Relaxed structures from a DFT study of Sr in place of Pb at the head-to-tail 90° domain wall on (101) in tetragonal PbTiO3

They can include metastable forms and reference structures, such as a clean host or a free molecule. Learned potentials proposed many of the starting structures, and made any amorphous part.

The defect with the wall at one place (O156Pb51SrTi52), relaxed in r2SCAN+rVV10:
260
Lattice="5.7218 7.7498 0 -5.7218 7.7498 0 2.3966 -0.0001 37.0891" pbc="T T T"
O 1.125 1.938 0.389
O -1.725 5.813 0.446
O 1.125 5.813 0.389
O 3.997 5.813 0.446
O -1.725 9.688 0.446
O 1.125 9.688 0.389
O 3.997 9.688 0.446
O 1.125 13.563 0.389
O -0.274 3.876 1.814
O -0.274 7.751 1.814
O 5.447 7.751 1.814
O -0.274 11.626 1.814
Ti -0.466 1.938 2.074
Ti -0.466 5.813 2.074
Ti -0.466 9.688 2.074
Ti -0.465 13.563 2.074
Pb 2.295 3.876 2.206
Pb -3.426 7.751 2.205
Pb 2.295 7.751 2.206
Pb 2.295 11.626 2.206
O 1.075 1.938 3.251
O -1.786 5.813 3.265
O 1.075 5.814 3.251
O 3.936 5.813 3.265
O -1.786 9.688 3.265
O 1.075 9.688 3.251
O 3.936 9.688 3.265
O 1.075 13.563 3.251
O 2.392 3.876 4.669
O -3.33 7.751 4.668
O 2.392 7.751 4.669
O 2.392 11.626 4.669
Ti -3.579 5.813 4.939
Ti 2.143 5.814 4.939
Ti -3.579 9.688 4.939
Ti 2.143 9.688 4.939
Pb -0.834 3.876 5.053
Pb -0.834 7.751 5.053
Pb 4.887 7.751 5.053
Pb -0.834 11.626 5.053
O 0.834 1.939 6.116
O -2.019 5.813 6.111
O 0.834 5.814 6.117
O 3.703 5.813 6.111
O -2.019 9.688 6.111
O 0.834 9.688 6.117
O 3.703 9.688 6.111
O 0.834 13.563 6.116
O -0.713 3.876 7.535
O -0.714 7.751 7.535
O 5.009 7.751 7.535
O -0.713 11.626 7.535
Ti -0.971 5.813 7.799
Ti 4.751 5.814 7.799
Ti -0.971 9.688 7.799
Ti 4.751 9.688 7.799
Pb 1.773 3.877 7.922
Pb -3.948 7.751 7.921
Pb 1.773 7.751 7.923
Pb 1.773 11.625 7.922
O 0.597 1.939 8.97
O -2.277 5.813 8.979
O 0.596 5.814 8.972
O 3.446 5.814 8.98
O -2.277 9.689 8.979
O 0.596 9.688 8.972
O 3.446 9.688 8.98
O 0.597 13.563 8.97
O 1.897 3.877 10.398
O -3.825 7.751 10.396
O 1.898 7.751 10.399
O 1.897 11.625 10.398
Ti 1.641 1.938 10.659
Ti 1.641 5.814 10.663
Ti 1.641 9.688 10.663
Ti 1.641 13.563 10.66
Pb -1.338 3.873 10.782
Pb -1.337 7.751 10.781
Pb 4.384 7.751 10.786
Pb -1.338 11.628 10.783
O 0.335 1.939 11.84
O -2.514 5.813 11.829
O 0.335 5.816 11.844
O 3.207 5.814 11.834
O -2.514 9.689 11.829
O 0.335 9.685 11.844
O 3.207 9.688 11.834
O 0.335 13.562 11.84
O -1.215 3.876 13.258
O -1.216 7.751 13.257
O 4.504 7.751 13.262
O -1.215 11.626 13.258
Ti -1.473 5.812 13.521
Ti 4.249 5.812 13.528
Ti -1.473 9.689 13.521
Ti 4.249 9.689 13.528
Pb 1.27 3.867 13.642
Pb -4.451 7.751 13.643
Pb 1.266 7.75 13.642
Pb 1.27 11.634 13.642
O 0.096 1.941 14.693
O -2.785 5.809 14.694
O 0.091 5.816 14.699
O 2.938 5.813 14.706
O -2.785 9.692 14.694
O 0.091 9.685 14.699
O 2.938 9.688 14.706
O 0.096 13.56 14.693
O 1.399 3.876 16.125
O -4.325 7.75 16.11
O 1.404 7.75 16.145
O 1.399 11.625 16.126
Ti 1.159 1.934 16.39
Ti 1.159 5.809 16.375
Ti 1.159 9.691 16.375
Ti 1.159 13.566 16.39
Pb 3.888 3.868 16.512
Pb -1.83 7.75 16.502
Pb 3.919 7.75 16.491
Pb 3.888 11.632 16.512
O -2.995 5.818 17.541
O -2.995 9.683 17.541
O -0.164 1.926 17.561
O 2.707 5.836 17.557
O -0.123 5.86 17.592
O -0.123 9.64 17.592
O 2.707 9.665 17.557
O -0.164 13.575 17.561
O 4.028 3.877 18.956
O -1.679 7.75 18.968
O 3.99 7.75 18.96
O 4.028 11.623 18.956
Ti 3.835 5.807 19.24
Sr 0.967 7.75 19.211
Ti 3.835 9.692 19.24
Pb 0.856 3.868 19.347
Ti -1.868 5.831 19.258
Ti -1.868 9.669 19.258
Pb 0.856 11.632 19.347
Pb 6.588 7.75 19.355
O 2.497 1.921 20.428
O -0.356 5.792 20.394
O 2.462 5.849 20.388
O 5.362 5.819 20.393
O -0.356 9.708 20.394
O 2.462 9.652 20.387
O 5.361 9.681 20.393
O 2.497 13.579 20.428
O 1.031 3.869 21.781
O 6.733 7.75 21.796
O 0.994 7.75 21.798
O 1.031 11.631 21.781
Ti 0.99 5.835 22.041
Ti 0.99 9.666 22.041
Ti 1.006 1.942 22.067
Ti 1.006 13.558 22.067
Pb 3.825 3.876 22.181
Pb -1.872 7.75 22.171
Pb 3.841 7.751 22.182
Pb 3.825 11.625 22.181
O 2.432 1.937 23.224
O -0.444 5.805 23.24
O 2.43 5.815 23.197
O 5.285 5.808 23.249
O -0.444 9.695 23.24
O 2.43 9.684 23.197
O 5.285 9.691 23.249
O 2.432 13.562 23.224
O 3.89 3.877 24.629
O -1.822 7.75 24.63
O 3.896 7.75 24.627
O 3.89 11.623 24.629
Ti -1.603 5.813 24.897
Ti 4.122 5.812 24.899
Ti -1.603 9.687 24.897
Ti 4.122 9.688 24.899
Pb 1.365 3.882 25.015
Pb 1.367 7.75 25.012
Pb 7.091 7.75 25.019
Pb 1.365 11.618 25.015
O 2.568 1.937 26.071
O -0.291 5.81 26.082
O 2.565 5.815 26.067
O 5.43 5.812 26.087
O -0.291 9.69 26.082
O 2.565 9.685 26.066
O 5.43 9.688 26.087
O 2.568 13.563 26.071
O 1.261 3.876 27.492
O 1.258 7.75 27.491
O 6.981 7.75 27.494
O 1.261 11.624 27.492
Ti 1.515 1.939 27.759
Ti 1.513 5.814 27.759
Ti 1.513 9.687 27.759
Ti 1.515 13.562 27.759
Pb 4.493 3.875 27.881
Pb -1.23 7.75 27.88
Pb 4.493 7.75 27.882
Pb 4.492 11.626 27.881
O 2.822 1.938 28.939
O -0.049 5.813 28.932
O 2.822 5.814 28.937
O 5.674 5.812 28.933
O -0.049 9.688 28.932
O 2.822 9.687 28.937
O 5.674 9.689 28.933
O 2.822 13.562 28.939
O 4.374 3.875 30.359
O -1.348 7.75 30.358
O 4.375 7.75 30.359
O 4.374 11.625 30.359
Ti -1.091 5.813 30.624
Ti 4.632 5.813 30.624
Ti -1.091 9.688 30.624
Ti 4.632 9.688 30.624
Pb 1.89 3.876 30.742
Pb 1.89 7.75 30.742
Pb 7.612 7.75 30.742
Pb 1.89 11.625 30.742
O 3.064 1.938 31.793
O 0.219 5.813 31.801
O 3.064 5.813 31.793
O 5.941 5.813 31.802
O 0.219 9.688 31.801
O 3.064 9.688 31.793
O 5.941 9.688 31.802
O 3.064 13.563 31.793
O 1.767 3.876 33.22
O 1.766 7.75 33.22
O 7.488 7.75 33.221
O 1.766 11.625 33.22
Ti 2.01 1.938 33.486
Ti 2.01 5.813 33.486
Ti 2.01 9.688 33.486
Ti 2.01 13.563 33.486
Pb 4.996 3.876 33.598
Pb -0.726 7.751 33.598
Pb 4.996 7.751 33.598
Pb 4.996 11.626 33.598
O 3.327 1.938 34.667
O 0.449 5.813 34.652
O 3.327 5.813 34.667
O 6.171 5.813 34.652
O 0.449 9.688 34.652
O 3.327 9.688 34.667
O 6.171 9.688 34.652
O 3.327 13.563 34.667
O 4.855 3.876 36.063
O -0.867 7.75 36.063
O 4.855 7.75 36.063
O 4.855 11.625 36.063
Ti -0.691 5.813 36.344
Ti 5.031 5.813 36.344
Ti -0.691 9.688 36.344
Ti 5.031 9.688 36.344
Pb 2.285 3.876 36.43
Pb 2.285 7.751 36.43
Pb 8.007 7.751 36.43
Pb 2.285 11.625 36.43

The defect with the wall at one place (O156Pb51SrTi52), relaxed in r2SCAN+rVV10:
260
Lattice="5.7218 7.7498 0 -5.7218 7.7498 0 2.1353 -0.0001 37.0891" pbc="T T T"
O 1.118 1.939 0.389
O -1.732 5.814 0.446
O 1.118 5.813 0.389
O 3.99 5.813 0.446
O -1.732 9.688 0.446
O 1.118 9.688 0.389
O 3.99 9.689 0.446
O 1.118 13.563 0.389
O -0.281 3.876 1.814
O -0.281 7.751 1.814
O 5.44 7.751 1.814
O -0.281 11.626 1.814
Ti -0.474 1.939 2.071
Ti -0.474 5.814 2.071
Ti -0.474 9.689 2.071
Ti -0.474 13.563 2.071
Pb 2.286 3.876 2.201
Pb -3.435 7.751 2.201
Pb 2.286 7.751 2.202
Pb 2.286 11.626 2.201
O 1.068 1.939 3.249
O 1.067 5.814 3.249
O 1.067 9.688 3.249
O 1.068 13.563 3.249
O -1.793 5.813 3.264
O 3.929 5.814 3.264
O -1.793 9.689 3.264
O 3.929 9.689 3.264
O 2.385 3.876 4.667
O -3.337 7.751 4.667
O 2.385 7.751 4.667
O 2.385 11.626 4.667
Ti -3.587 5.814 4.935
Ti 2.135 5.814 4.935
Ti -3.587 9.689 4.935
Ti 2.135 9.688 4.935
Pb -0.843 3.876 5.048
Pb -0.843 7.751 5.048
Pb 4.879 7.751 5.047
Pb -0.843 11.626 5.048
O 0.827 1.939 6.114
O -2.026 5.814 6.108
O 0.827 5.814 6.115
O 3.696 5.813 6.109
O -2.026 9.689 6.108
O 0.827 9.688 6.115
O 3.696 9.689 6.109
O 0.827 13.563 6.114
O -0.72 3.876 7.533
O -0.72 7.751 7.533
O 5.002 7.751 7.533
O -0.719 11.626 7.533
Ti -0.978 1.938 7.794
Ti -0.978 5.813 7.794
Ti -0.978 9.688 7.794
Ti -0.978 13.563 7.794
Pb 1.766 3.877 7.916
Pb -3.956 7.751 7.915
Pb 1.766 7.751 7.917
Pb 1.766 11.625 7.916
O 0.591 1.939 8.967
O -2.283 5.813 8.975
O 0.59 5.814 8.968
O 3.44 5.814 8.977
O -2.283 9.689 8.975
O 0.59 9.688 8.968
O 3.44 9.688 8.976
O 0.591 13.563 8.967
O 1.893 3.877 10.394
O -3.829 7.751 10.393
O 1.894 7.751 10.395
O 1.893 11.625 10.394
Ti 1.636 1.938 10.654
Ti 1.636 5.813 10.656
Ti 1.636 9.688 10.656
Ti 1.636 13.563 10.654
Pb -1.343 3.874 10.774
Pb -1.343 7.751 10.773
Pb 4.379 7.751 10.778
Pb -1.343 11.627 10.774
O 0.331 1.939 11.836
O -2.518 5.813 11.824
O 0.331 5.816 11.839
O 3.204 5.813 11.828
O -2.517 9.689 11.824
O 0.331 9.685 11.84
O 3.204 9.688 11.828
O 0.331 13.562 11.836
O -1.216 3.876 13.252
O -1.218 7.75 13.251
O 4.503 7.751 13.256
O -1.216 11.625 13.252
Ti -1.475 5.812 13.513
Ti 4.247 5.812 13.519
Ti -1.475 9.688 13.513
Ti 4.247 9.689 13.519
Pb 1.268 3.868 13.634
Pb -4.452 7.75 13.635
Pb 1.265 7.75 13.633
Pb 1.268 11.632 13.635
O 0.093 1.94 14.688
O -2.787 5.809 14.687
O 0.089 5.817 14.694
O 2.937 5.812 14.697
O -2.787 9.692 14.687
O 0.089 9.684 14.694
O 2.937 9.689 14.697
O 0.093 13.56 14.688
O 1.399 3.876 16.119
O -4.323 7.75 16.106
O 1.409 7.75 16.135
O 1.399 11.624 16.119
Ti 1.154 1.935 16.381
Ti 1.155 5.811 16.366
Ti 1.155 9.69 16.366
Ti 1.153 13.565 16.381
Pb -1.837 3.881 16.503
Pb -1.834 7.75 16.494
Pb 3.917 7.75 16.48
Pb -1.837 11.618 16.502
O -2.994 5.815 17.532
O 2.712 5.832 17.543
O -2.994 9.685 17.532
O 2.712 9.667 17.543
O -0.16 1.927 17.556
O -0.118 5.863 17.588
O -0.118 9.637 17.588
O -0.16 13.573 17.556
O -1.702 3.874 18.954
O -1.699 7.75 18.964
O 3.986 7.75 18.954
O -1.702 11.626 18.954
Ti -1.914 5.832 19.246
Ti 3.795 5.807 19.227
Sr 0.917 7.75 19.227
Ti -1.914 9.667 19.246
Ti 3.795 9.692 19.227
Pb 0.807 3.871 19.354
Pb 6.536 7.75 19.359
Pb 0.807 11.628 19.354
O 2.469 1.922 20.409
O -0.384 5.796 20.404
O 5.334 5.82 20.404
O 2.436 5.852 20.364
O 2.436 9.648 20.364
O -0.384 9.704 20.404
O 5.334 9.68 20.404
O 2.468 13.578 20.409
O 0.958 3.871 21.797
O 0.936 7.75 21.815
O 6.669 7.75 21.811
O 0.958 11.629 21.797
Ti 0.771 1.942 22.092
Ti 0.755 5.835 22.069
Ti 0.755 9.665 22.069
Ti 0.771 13.558 22.092
Pb 3.503 3.878 22.174
Pb -2.208 7.75 22.169
Pb 3.509 7.75 22.175
Pb 3.503 11.622 22.174
O 2.283 1.938 23.223
O 2.284 5.81 23.201
O 2.285 9.689 23.201
O 2.283 13.562 23.223
O -0.593 5.811 23.278
O 5.135 5.809 23.285
O -0.593 9.688 23.278
O 5.135 9.691 23.285
O 3.674 3.876 24.642
O -2.046 7.75 24.647
O 3.674 7.75 24.641
O 3.673 11.624 24.642
Ti -1.862 5.813 24.901
Ti 3.861 5.812 24.901
Ti -1.862 9.687 24.901
Ti 3.861 9.688 24.901
Pb 1.095 3.881 25.028
Pb 1.096 7.75 25.027
Pb 6.82 7.75 25.034
Pb 1.095 11.619 25.028
O 2.321 1.938 26.078
O -0.539 5.811 26.093
O 2.319 5.813 26.074
O 5.18 5.813 26.096
O -0.539 9.689 26.093
O 2.319 9.687 26.074
O 5.18 9.687 26.096
O 2.321 13.562 26.078
O 1.003 3.876 27.494
O 1.002 7.75 27.493
O 6.725 7.75 27.495
O 1.003 11.625 27.494
Ti 1.252 1.939 27.763
Ti 1.25 5.813 27.762
Ti 1.25 9.687 27.762
Ti 1.252 13.562 27.763
Pb 4.229 3.876 27.876
Pb -1.493 7.75 27.875
Pb 4.23 7.75 27.876
Pb 4.229 11.625 27.876
O 2.561 1.939 28.942
O -0.308 5.813 28.936
O 2.56 5.813 28.94
O 5.414 5.812 28.937
O -0.308 9.687 28.936
O 2.56 9.687 28.94
O 5.414 9.688 28.937
O 2.561 13.562 28.942
O 4.109 3.876 30.361
O -1.613 7.75 30.361
O 4.11 7.75 30.361
O 4.109 11.625 30.361
Ti -1.356 5.813 30.624
Ti 4.367 5.813 30.624
Ti -1.356 9.688 30.624
Ti 4.367 9.688 30.624
Pb 1.626 3.876 30.742
Pb 1.626 7.751 30.742
Pb 7.347 7.751 30.741
Pb 1.626 11.625 30.742
O 2.798 1.938 31.795
O -0.047 5.813 31.804
O 2.798 5.813 31.795
O 5.675 5.813 31.804
O -0.047 9.688 31.804
O 2.798 9.688 31.795
O 5.675 9.688 31.804
O 2.798 13.563 31.795
O 1.499 3.876 33.222
O 1.499 7.751 33.222
O 7.221 7.751 33.222
O 1.499 11.626 33.222
Ti 1.742 1.938 33.485
Ti 1.742 5.813 33.485
Ti 1.742 9.688 33.485
Ti 1.742 13.563 33.485
Pb 4.729 3.876 33.596
Pb -0.992 7.751 33.596
Pb 4.729 7.751 33.596
Pb 4.729 11.626 33.596
O 3.059 1.938 34.668
O 0.182 5.813 34.652
O 3.059 5.813 34.667
O 5.903 5.813 34.652
O 0.181 9.688 34.652
O 3.059 9.688 34.667
O 5.903 9.688 34.652
O 3.059 13.563 34.668
O 4.585 3.876 36.063
O -1.136 7.751 36.063
O 4.585 7.751 36.063
O 4.585 11.626 36.063
Ti -0.959 5.813 36.342
Ti 4.763 5.813 36.342
Ti -0.959 9.688 36.342
Ti 4.763 9.688 36.342
Pb 2.018 3.876 36.426
Pb 2.018 7.751 36.426
Pb 7.74 7.751 36.426
Pb 2.018 11.626 36.426

The defect with the wall at one place (O156Pb51SrTi52), relaxed in r2SCAN+rVV10:
260
Lattice="5.7218 7.7498 0 -5.7218 7.7498 0 2.8701 -0.0001 37.0891" pbc="T T T"
O 1.335 1.938 0.394
O 1.335 5.813 0.394
O 1.335 9.688 0.394
O 1.335 13.563 0.394
O -1.515 5.813 0.451
O 4.207 5.813 0.451
O -1.515 9.688 0.451
O 4.207 9.688 0.451
O -0.064 3.876 1.819
O -0.064 7.751 1.819
O 5.658 7.751 1.819
O -0.064 11.626 1.819
Ti -0.256 1.938 2.077
Ti -0.256 5.813 2.077
Ti -0.256 9.688 2.077
Ti -0.256 13.563 2.077
Pb 2.504 3.876 2.207
Pb -3.217 7.751 2.207
Pb 2.504 7.751 2.207
Pb 2.504 11.626 2.207
O 1.285 1.938 3.254
O -1.576 5.813 3.268
O 1.284 5.813 3.254
O 4.146 5.813 3.269
O -1.576 9.688 3.268
O 1.284 9.688 3.254
O 4.146 9.688 3.269
O 1.285 13.563 3.254
O 2.602 3.876 4.672
O -3.12 7.751 4.672
O 2.602 7.751 4.672
O 2.601 11.625 4.671
Ti -3.37 5.813 4.94
Ti 2.352 5.813 4.941
Ti -3.37 9.688 4.94
Ti 2.351 9.688 4.941
Pb -0.626 3.876 5.053
Pb -0.626 7.751 5.053
Pb 5.096 7.751 5.053
Pb -0.626 11.626 5.053
O 1.044 1.938 6.119
O -1.81 5.813 6.112
O 1.043 5.813 6.12
O 3.912 5.813 6.113
O -1.81 9.688 6.113
O 1.043 9.688 6.12
O 3.912 9.688 6.113
O 1.043 13.563 6.119
O -0.505 3.876 7.538
O -0.505 7.751 7.538
O 5.217 7.751 7.538
O -0.505 11.625 7.538
Ti -0.763 1.938 7.8
Ti -0.763 5.813 7.8
Ti -0.763 9.688 7.8
Ti -0.763 13.563 7.8
Pb 1.98 3.876 7.921
Pb -3.742 7.751 7.92
Pb 1.98 7.751 7.923
Pb 1.98 11.625 7.922
O 0.805 1.939 8.971
O -2.07 5.812 8.98
O 0.804 5.814 8.974
O 3.654 5.814 8.982
O -2.07 9.689 8.98
O 0.804 9.687 8.974
O 3.654 9.688 8.982
O 0.805 13.562 8.971
O 2.104 3.877 10.4
O -3.618 7.751 10.398
O 2.104 7.751 10.401
O 2.104 11.625 10.4
Ti 1.847 1.938 10.66
Ti 1.846 5.813 10.664
Ti 1.846 9.688 10.664
Ti 1.847 13.563 10.66
Pb -1.134 3.873 10.78
Pb -1.133 7.751 10.779
Pb 4.588 7.751 10.784
Pb -1.134 11.628 10.78
O 0.54 1.939 11.841
O -2.306 5.813 11.829
O 0.54 5.815 11.846
O 3.414 5.814 11.835
O -2.306 9.688 11.829
O 0.54 9.686 11.846
O 3.414 9.688 11.835
O 0.54 13.562 11.842
O -1.011 3.876 13.259
O -1.009 7.751 13.258
O 4.709 7.751 13.264
O -1.011 11.626 13.259
Ti -1.263 5.812 13.521
Ti 4.457 5.812 13.528
Ti -1.263 9.689 13.521
Ti 4.457 9.689 13.528
Pb 1.474 3.867 13.639
Pb -4.246 7.751 13.638
Pb 1.47 7.751 13.643
Pb 1.474 11.634 13.639
O 0.301 1.942 14.694
O -2.581 5.81 14.692
O 0.298 5.815 14.702
O 3.142 5.812 14.707
O -2.581 9.691 14.692
O 0.298 9.686 14.702
O 3.142 9.689 14.707
O 0.3 13.559 14.694
O 1.611 3.874 16.122
O -4.116 7.751 16.102
O 1.612 7.751 16.148
O 1.611 11.628 16.122
Ti 1.394 1.933 16.391
Ti 1.4 5.806 16.378
Ti 1.399 9.695 16.379
Ti 1.394 13.568 16.391
Pb 4.128 3.872 16.489
Pb -1.593 7.751 16.479
Pb 4.157 7.75 16.472
Pb 4.128 11.629 16.489
O -2.776 5.824 17.523
O 2.927 5.834 17.544
O -2.776 9.677 17.523
O 2.927 9.667 17.545
O 0.057 1.924 17.573
O 0.099 5.855 17.605
O 0.098 9.646 17.605
O 0.057 13.578 17.573
O 4.301 3.874 18.927
O -1.384 7.751 18.942
O 4.248 7.751 18.937
O 4.301 11.627 18.927
Ti -1.403 5.817 19.218
Ti 4.292 5.815 19.209
Sr 1.441 7.75 19.176
Ti -1.403 9.685 19.219
Ti 4.293 9.686 19.209
Pb 1.434 3.862 19.34
Pb 7.159 7.75 19.345
Pb 1.435 11.639 19.341
O 2.855 1.929 20.388
O 0.003 5.809 20.37
O 2.835 5.811 20.37
O 5.714 5.828 20.366
O 0.003 9.692 20.37
O 2.835 9.69 20.37
O 5.714 9.674 20.366
O 2.855 13.572 20.388
O 1.47 3.869 21.771
O 1.47 7.751 21.785
O 7.198 7.75 21.782
O 1.471 11.632 21.771
Ti 1.699 5.835 22.028
Ti 1.699 9.665 22.028
Ti 1.703 1.941 22.056
Ti 1.703 13.56 22.056
Pb -1.048 3.875 22.171
Pb 4.668 7.75 22.169
Pb -1.038 7.75 22.159
Pb -1.048 11.624 22.171
O 3.015 1.943 23.238
O 0.146 5.807 23.216
O 3.01 5.818 23.217
O 5.874 5.815 23.226
O 0.146 9.694 23.216
O 3.01 9.683 23.217
O 5.874 9.686 23.225
O 3.015 13.559 23.238
O 4.561 3.879 24.644
O -1.157 7.75 24.642
O 4.561 7.75 24.643
O 4.561 11.622 24.643
Ti -0.905 5.813 24.904
Ti 4.819 5.814 24.912
Ti -0.905 9.688 24.904
Ti 4.819 9.687 24.911
Pb 2.074 3.881 25.023
Pb -3.646 7.75 25.03
Pb 2.072 7.75 25.02
Pb 2.074 11.619 25.023
O 3.253 1.938 26.08
O 0.402 5.812 26.085
O 3.251 5.814 26.078
O 6.124 5.813 26.092
O 0.402 9.688 26.085
O 3.251 9.687 26.078
O 6.124 9.687 26.091
O 3.253 13.562 26.08
O 1.951 3.876 27.505
O 1.949 7.75 27.506
O 7.673 7.75 27.507
O 1.951 11.624 27.505
Ti 2.209 1.939 27.768
Ti 2.208 5.814 27.768
Ti 2.208 9.687 27.768
Ti 2.209 13.561 27.767
Pb -0.534 3.876 27.889
Pb -0.535 7.75 27.887
Pb 5.188 7.75 27.891
Pb -0.534 11.624 27.889
O 3.515 1.939 28.949
O 0.641 5.813 28.939
O 3.514 5.814 28.949
O 6.364 5.812 28.941
O 0.641 9.688 28.939
O 3.514 9.687 28.948
O 6.364 9.689 28.941
O 3.515 13.562 28.949
O 5.064 3.875 30.368
O -0.659 7.75 30.366
O 5.064 7.75 30.368
O 5.063 11.625 30.367
Ti -0.402 5.813 30.63
Ti 5.321 5.813 30.631
Ti -0.402 9.687 30.63
Ti 5.321 9.688 30.631
Pb 2.579 3.876 30.748
Pb -3.143 7.75 30.747
Pb 2.579 7.751 30.748
Pb 2.579 11.625 30.747
O 3.753 1.938 31.801
O 0.908 5.813 31.808
O 3.753 5.813 31.802
O 6.63 5.813 31.809
O 0.908 9.687 31.808
O 3.753 9.688 31.801
O 6.63 9.688 31.809
O 3.753 13.563 31.801
O 2.452 3.876 33.227
O 2.452 7.75 33.228
O 8.174 7.75 33.227
O 2.452 11.625 33.227
Ti 2.695 1.938 33.491
Ti 2.696 5.813 33.491
Ti 2.695 9.688 33.491
Ti 2.695 13.563 33.491
Pb -0.04 3.876 33.602
Pb -0.04 7.75 33.602
Pb 5.682 7.751 33.602
Pb -0.04 11.625 33.602
O 4.011 1.938 34.673
O 1.134 5.813 34.657
O 4.011 5.813 34.674
O 6.856 5.813 34.657
O 1.134 9.688 34.657
O 4.011 9.688 34.673
O 6.856 9.688 34.658
O 4.011 13.563 34.673
O 5.537 3.875 36.069
O -0.184 7.75 36.069
O 5.537 7.75 36.069
O 5.538 11.625 36.069
Ti -0.007 5.813 36.347
Ti 5.715 5.813 36.348
Ti -0.007 9.688 36.347
Ti 5.715 9.688 36.348
Pb 2.971 3.875 36.432
Pb -2.751 7.75 36.432
Pb 2.971 7.751 36.432
Pb 2.971 11.626 36.432
